Relaxed surfaces of Sr2GaAl (R3m)

Miller indices refer to the conventional cell with roughly a = 4.4 Å, c = 25.1 Å. A slab's termination, or an adsorbate's site, needn't be the most stable one. Unless it was free, the lattice is the bulk crystal's, which may come from another functional.

A (0001) slab (2 Al, 2 Ga and 4 Sr atoms), relaxed in r2SCAN+rVV10 with the first 2 atoms held:
8
Lattice="4.3937 0 0 -2.1969 3.8051 0 0 0 28.3163" pbc="T T F"
Sr 0 0 12.236
Sr 0 2.537 16.08
Sr 0 0 7.775
Ga 2.197 1.268 9.927
Al 0 2.537 9.978
Ga 0 0 18.358
Al 2.197 1.268 18.356
Sr 0 2.537 20.542
